Relaxed structures from a DFT study of EtCpH adsorbed on Ir(211)

They can include metastable forms and reference structures, such as a clean host or a free molecule. Learned potentials proposed many of the starting structures, and made any amorphous part.

A slab (C7H10Ir72), relaxed in rev-vdW-DF2 with the first 36 atoms held:
89
Lattice="10.5678 0 0 -2.1136 10.3543 0 0 0 27.5" pbc="T T F"
Ir 9.511 0.863 6
Ir 7.397 2.589 6
Ir 5.284 4.314 6
Ir 3.17 6.04 6
Ir 1.057 7.766 6
Ir -1.057 9.492 6
Ir 3.523 0 6.788
Ir 1.409 1.726 6.788
Ir -0.705 3.451 6.788
Ir 7.75 5.177 6.788
Ir 5.636 6.903 6.788
Ir 3.523 8.629 6.788
Ir 5.988 0.863 7.575
Ir 3.875 2.589 7.575
Ir 1.761 4.314 7.575
Ir -0.352 6.04 7.575
Ir 8.102 7.766 7.575
Ir 5.988 9.492 7.575
Ir 0 0 8.363
Ir 8.454 1.726 8.363
Ir 6.341 3.451 8.363
Ir 4.227 5.177 8.363
Ir 2.114 6.903 8.363
Ir 0 8.629 8.363
Ir 2.466 0.863 9.151
Ir 0.352 2.589 9.151
Ir 8.806 4.314 9.151
Ir 6.693 6.04 9.151
Ir 4.579 7.766 9.151
Ir 2.466 9.492 9.151
Ir 7.045 0 9.938
Ir 4.932 1.726 9.938
Ir 2.818 3.451 9.938
Ir 0.705 5.177 9.938
Ir -1.409 6.903 9.938
Ir 7.045 8.629 9.938
Ir 9.495 0.844 10.713
Ir 7.383 2.571 10.719
Ir 5.267 4.296 10.716
Ir 3.155 6.018 10.718
Ir 1.041 7.746 10.721
Ir -1.075 9.472 10.717
Ir 1.389 1.705 11.453
Ir 9.844 3.43 11.458
Ir 7.732 5.155 11.459
Ir 5.62 6.879 11.454
Ir 3.508 8.606 11.451
Ir 1.39 10.334 11.452
Ir 5.995 0.87 12.251
Ir 3.873 2.601 12.255
Ir 1.743 4.338 12.287
Ir -0.347 6.047 12.291
Ir 8.129 7.753 12.29
Ir 6.001 9.491 12.259
Ir 8.456 1.718 13.148
Ir 6.333 3.451 13.147
Ir 4.225 5.18 13.145
Ir 2.121 6.912 13.123
Ir 0.008 8.635 13.12
Ir -2.112 10.353 13.132
Ir 2.46 0.846 13.774
Ir 0.346 2.555 13.772
Ir 8.776 4.277 13.757
Ir 6.663 6.027 13.773
Ir 4.562 7.755 13.777
Ir 2.461 9.485 13.774
Ir 4.871 1.653 14.5
Ir 2.777 3.361 14.497
Ir 6.965 8.575 14.502
Ir 4.871 10.282 14.502
Ir 0.672 5.11 14.571
Ir 9.103 6.866 14.581
H -0.916 10.168 16.008
H 1.242 8.013 16.069
C 1.041 5.862 16.55
C -0.174 5.095 16.585
C 9.246 6.036 16.585
C -0.823 7.39 16.595
C 0.699 7.33 16.742
H 1.989 5.477 16.932
H 7.943 8.52 16.942
H -0.264 4.071 16.951
H 8.264 5.743 16.962
C -0.956 9.905 17.078
C -1.566 8.521 17.276
H 0.069 9.958 17.475
H 0.556 0.318 17.586
H 0.965 7.628 17.779
H -1.596 8.287 18.36

A slab (C7H10Ir72), relaxed in rev-vdW-DF2 with the first 36 atoms held:
89
Lattice="10.5678 0 0 -2.1136 10.3543 0 0 0 27.5" pbc="T T F"
Ir 9.511 0.863 6
Ir 7.397 2.589 6
Ir 5.284 4.314 6
Ir 3.17 6.04 6
Ir 1.057 7.766 6
Ir -1.057 9.492 6
Ir 3.523 0 6.788
Ir 1.409 1.726 6.788
Ir -0.705 3.451 6.788
Ir 7.75 5.177 6.788
Ir 5.636 6.903 6.788
Ir 3.523 8.629 6.788
Ir 5.988 0.863 7.575
Ir 3.875 2.589 7.575
Ir 1.761 4.314 7.575
Ir -0.352 6.04 7.575
Ir 8.102 7.766 7.575
Ir 5.988 9.492 7.575
Ir 0 0 8.363
Ir 8.454 1.726 8.363
Ir 6.341 3.451 8.363
Ir 4.227 5.177 8.363
Ir 2.114 6.903 8.363
Ir 0 8.629 8.363
Ir 2.466 0.863 9.151
Ir 0.352 2.589 9.151
Ir 8.806 4.314 9.151
Ir 6.693 6.04 9.151
Ir 4.579 7.766 9.151
Ir 2.466 9.492 9.151
Ir 7.045 0 9.938
Ir 4.932 1.726 9.938
Ir 2.818 3.451 9.938
Ir 0.705 5.177 9.938
Ir -1.409 6.903 9.938
Ir 7.045 8.629 9.938
Ir 9.495 0.844 10.72
Ir 7.379 2.57 10.716
Ir 5.268 4.294 10.715
Ir 3.156 6.023 10.719
Ir 1.041 7.748 10.715
Ir -1.071 9.47 10.716
Ir 1.394 1.703 11.451
Ir 9.843 3.432 11.452
Ir 7.731 5.158 11.453
Ir 5.618 6.882 11.459
Ir 3.505 8.607 11.459
Ir 1.394 10.331 11.456
Ir 6.011 0.851 12.295
Ir 3.892 2.584 12.266
Ir 1.77 4.321 12.25
Ir -0.354 6.053 12.255
Ir 8.084 7.789 12.286
Ir 5.991 9.499 12.291
Ir 0.008 0.007 13.118
Ir 8.461 1.736 13.118
Ir 6.348 3.456 13.136
Ir 4.229 5.171 13.148
Ir 2.106 6.903 13.148
Ir -0.001 8.631 13.146
Ir 2.443 0.852 13.773
Ir 0.345 2.583 13.772
Ir 8.8 4.298 13.776
Ir 6.687 6.009 13.775
Ir 4.549 7.729 13.761
Ir 2.439 9.474 13.775
Ir 4.853 1.681 14.503
Ir 2.748 3.384 14.499
Ir 0.644 5.105 14.5
Ir 9.119 6.812 14.498
Ir 7.016 8.565 14.569
Ir 4.893 10.322 14.577
H 9.777 1.133 15.949
H 7.293 2.675 16.508
C 7.436 9.359 16.515
C 7.716 0.573 16.552
H 4.973 1.47 16.55
C 6.205 8.62 16.604
C 5.075 9.584 16.614
C 9.24 0.483 16.66
H 8.383 8.968 16.892
H 6.105 7.608 16.996
H 4.098 9.312 17.018
C 7.08 1.807 17.157
C 5.593 1.726 17.46
H 9.538 0.815 17.677
H 5.203 2.681 17.833
H 7.611 2.009 18.108
H 5.353 0.93 18.182

A slab (C7H10Ir72), relaxed in rev-vdW-DF2 with the first 36 atoms held:
89
Lattice="10.5678 0 0 -2.1136 10.3543 0 0 0 27.5" pbc="T T F"
Ir 9.511 0.863 6
Ir 7.397 2.589 6
Ir 5.284 4.314 6
Ir 3.17 6.04 6
Ir 1.057 7.766 6
Ir -1.057 9.492 6
Ir 3.523 0 6.788
Ir 1.409 1.726 6.788
Ir -0.705 3.451 6.788
Ir 7.75 5.177 6.788
Ir 5.636 6.903 6.788
Ir 3.523 8.629 6.788
Ir 5.988 0.863 7.575
Ir 3.875 2.589 7.575
Ir 1.761 4.314 7.575
Ir -0.352 6.04 7.575
Ir 8.102 7.766 7.575
Ir 5.988 9.492 7.575
Ir 0 0 8.363
Ir 8.454 1.726 8.363
Ir 6.341 3.451 8.363
Ir 4.227 5.177 8.363
Ir 2.114 6.903 8.363
Ir 0 8.629 8.363
Ir 2.466 0.863 9.151
Ir 0.352 2.589 9.151
Ir 8.806 4.314 9.151
Ir 6.693 6.04 9.151
Ir 4.579 7.766 9.151
Ir 2.466 9.492 9.151
Ir 7.045 0 9.938
Ir 4.932 1.726 9.938
Ir 2.818 3.451 9.938
Ir 0.705 5.177 9.938
Ir -1.409 6.903 9.938
Ir 7.045 8.629 9.938
Ir 9.496 0.846 10.717
Ir 7.381 2.571 10.716
Ir 5.269 4.292 10.719
Ir 3.154 6.02 10.72
Ir 1.038 7.746 10.719
Ir -1.071 9.472 10.717
Ir 1.393 1.704 11.457
Ir 9.845 3.431 11.457
Ir 7.736 5.152 11.456
Ir 5.621 6.881 11.451
Ir 3.505 8.608 11.451
Ir 1.386 10.334 11.457
Ir 5.983 0.877 12.261
Ir 3.862 2.61 12.286
Ir 1.764 4.318 12.284
Ir -0.328 6.026 12.289
Ir 8.117 7.766 12.258
Ir 5.996 9.501 12.251
Ir 8.45 1.726 13.149
Ir 6.335 3.456 13.143
Ir 4.233 5.187 13.121
Ir 2.125 6.911 13.122
Ir 0.003 8.62 13.146
Ir -2.114 10.352 13.146
Ir 2.459 0.826 13.774
Ir 0.32 2.558 13.758
Ir 8.776 4.301 13.777
Ir 6.676 6.029 13.776
Ir 4.574 7.758 13.771
Ir 2.462 9.47 13.775
Ir 4.902 1.633 14.499
Ir 9.072 6.847 14.499
Ir 6.986 8.556 14.501
Ir 4.876 10.278 14.502
Ir 2.772 3.385 14.563
Ir 0.665 5.142 14.567
H 2.276 0.351 16.313
C 2.914 4.45 16.432
C 1.802 5.428 16.424
H 0.242 2.542 16.584
H 3.949 4.752 16.614
H 1.969 6.497 16.566
C 2.379 3.134 16.697
C 0.573 4.728 16.683
H 4.175 1.966 16.932
C 0.9 3.292 17.053
H -0.289 5.218 17.139
C 2.48 0.669 17.354
C 3.16 2.035 17.383
H 1.006 10.256 17.812
H 1.519 0.683 17.889
H 0.789 3.168 18.152
H 3.322 2.339 18.437

A slab (C7H10Ir72), relaxed in rev-vdW-DF2 with the first 36 atoms held:
89
Lattice="10.5678 0 0 -2.1136 10.3543 0 0 0 27.5" pbc="T T F"
Ir 9.511 0.863 6
Ir 7.397 2.589 6
Ir 5.284 4.314 6
Ir 3.17 6.04 6
Ir 1.057 7.766 6
Ir -1.057 9.492 6
Ir 3.523 0 6.788
Ir 1.409 1.726 6.788
Ir -0.705 3.451 6.788
Ir 7.75 5.177 6.788
Ir 5.636 6.903 6.788
Ir 3.523 8.629 6.788
Ir 5.988 0.863 7.575
Ir 3.875 2.589 7.575
Ir 1.761 4.314 7.575
Ir -0.352 6.04 7.575
Ir 8.102 7.766 7.575
Ir 5.988 9.492 7.575
Ir 0 0 8.363
Ir 8.454 1.726 8.363
Ir 6.341 3.451 8.363
Ir 4.227 5.177 8.363
Ir 2.114 6.903 8.363
Ir 0 8.629 8.363
Ir 2.466 0.863 9.151
Ir 0.352 2.589 9.151
Ir 8.806 4.314 9.151
Ir 6.693 6.04 9.151
Ir 4.579 7.766 9.151
Ir 2.466 9.492 9.151
Ir 7.045 0 9.938
Ir 4.932 1.726 9.938
Ir 2.818 3.451 9.938
Ir 0.705 5.177 9.938
Ir -1.409 6.903 9.938
Ir 7.045 8.629 9.938
Ir 9.496 0.841 10.717
Ir 7.382 2.569 10.72
Ir 5.266 4.296 10.716
Ir 3.154 6.021 10.714
Ir 1.042 7.748 10.719
Ir -1.073 9.473 10.716
Ir 1.393 1.702 11.454
Ir 9.848 3.428 11.452
Ir 7.73 5.158 11.452
Ir 5.616 6.883 11.454
Ir 3.504 8.607 11.458
Ir 1.391 10.332 11.459
Ir 5.994 0.868 12.287
Ir 3.899 2.578 12.287
Ir 1.774 4.313 12.261
Ir -0.346 6.047 12.252
Ir 8.1 7.779 12.256
Ir 5.969 9.516 12.289
Ir 10.565 0.002 13.146
Ir 8.463 1.734 13.121
Ir 6.348 3.46 13.116
Ir 4.23 5.177 13.136
Ir 2.114 6.895 13.148
Ir -0.008 8.629 13.147
Ir 2.435 0.85 13.773
Ir 0.336 2.578 13.776
Ir 8.8 4.309 13.773
Ir 6.685 6.023 13.777
Ir 4.572 7.734 13.776
Ir 2.437 9.452 13.758
Ir 2.737 3.401 14.504
Ir 0.641 5.107 14.502
Ir 9.097 6.831 14.5
Ir 7.003 8.539 14.499
Ir 4.883 1.688 14.561
Ir 4.9 10.295 14.576
H 7.61 2.892 15.964
C 7.4 0.759 16.526
C 5.551 2.303 16.527
C 6.178 0.005 16.607
C 5.037 0.955 16.6
H 5.244 4.423 16.596
C 7.072 2.235 16.668
H 3.756 3.475 16.735
H 8.348 0.378 16.911
H 4.057 0.684 16.998
H 3.973 9.347 17.002
C 4.824 3.515 17.06
H 7.356 2.566 17.689
C 4.864 3.627 18.59
H 4.283 4.498 18.923
H 5.894 3.752 18.956
H 4.44 2.73 19.064

A slab (C7H10Ir72), relaxed in rev-vdW-DF2 with the first 36 atoms held:
89
Lattice="10.5678 0 0 -2.1136 10.3543 0 0 0 27.5" pbc="T T F"
Ir 9.511 0.863 6
Ir 7.397 2.589 6
Ir 5.284 4.314 6
Ir 3.17 6.04 6
Ir 1.057 7.766 6
Ir -1.057 9.492 6
Ir 3.523 0 6.788
Ir 1.409 1.726 6.788
Ir -0.705 3.451 6.788
Ir 7.75 5.177 6.788
Ir 5.636 6.903 6.788
Ir 3.523 8.629 6.788
Ir 5.988 0.863 7.575
Ir 3.875 2.589 7.575
Ir 1.761 4.314 7.575
Ir -0.352 6.04 7.575
Ir 8.102 7.766 7.575
Ir 5.988 9.492 7.575
Ir 0 0 8.363
Ir 8.454 1.726 8.363
Ir 6.341 3.451 8.363
Ir 4.227 5.177 8.363
Ir 2.114 6.903 8.363
Ir 0 8.629 8.363
Ir 2.466 0.863 9.151
Ir 0.352 2.589 9.151
Ir 8.806 4.314 9.151
Ir 6.693 6.04 9.151
Ir 4.579 7.766 9.151
Ir 2.466 9.492 9.151
Ir 7.045 0 9.938
Ir 4.932 1.726 9.938
Ir 2.818 3.451 9.938
Ir 0.705 5.177 9.938
Ir -1.409 6.903 9.938
Ir 7.045 8.629 9.938
Ir 9.5 0.85 10.72
Ir 7.384 2.571 10.722
Ir 5.27 4.294 10.72
Ir 3.156 6.024 10.72
Ir 1.038 7.746 10.717
Ir -1.072 9.474 10.721
Ir 5.621 6.883 11.449
Ir 1.383 1.712 11.475
Ir 9.857 3.423 11.48
Ir 7.739 5.151 11.455
Ir 3.503 8.604 11.454
Ir 1.388 10.339 11.451
Ir 5.989 0.874 12.252
Ir 3.855 2.613 12.278
Ir 1.759 4.321 12.269
Ir -0.334 6.029 12.301
Ir 8.12 7.76 12.272
Ir 6.001 9.5 12.254
Ir 0.001 -0.001 13.14
Ir 8.455 1.722 13.14
Ir 4.219 5.186 13.132
Ir 2.126 6.901 13.136
Ir 0.012 8.628 13.134
Ir 6.329 3.455 13.153
Ir 2.48 0.815 13.758
Ir 8.764 4.302 13.765
Ir 6.664 6.027 13.772
Ir 4.569 7.759 13.771
Ir 2.459 9.475 13.775
Ir 0.328 2.565 13.886
Ir 4.899 1.633 14.496
Ir 2.794 3.357 14.543
Ir 9.075 6.872 14.515
Ir 6.965 8.568 14.499
Ir 4.871 10.285 14.499
Ir 0.639 5.186 14.565
C 0.41 2.398 16.035
H 0.19 1.354 16.29
C 1.823 2.86 16.34
H 9.07 3.508 16.32
H -1.247 7.278 16.407
C 1.744 4.313 16.512
C 0.341 4.738 16.607
C -0.474 3.443 16.728
H 2.551 4.919 16.929
H 2.48 2.256 16.975
H 8.422 5.832 17.126
C -1.33 6.548 17.288
C 0.017 5.889 17.537
H 0.816 6.646 17.48
H -0.564 3.182 17.807
H 8.942 7.232 18.098
H 0.028 5.493 18.574
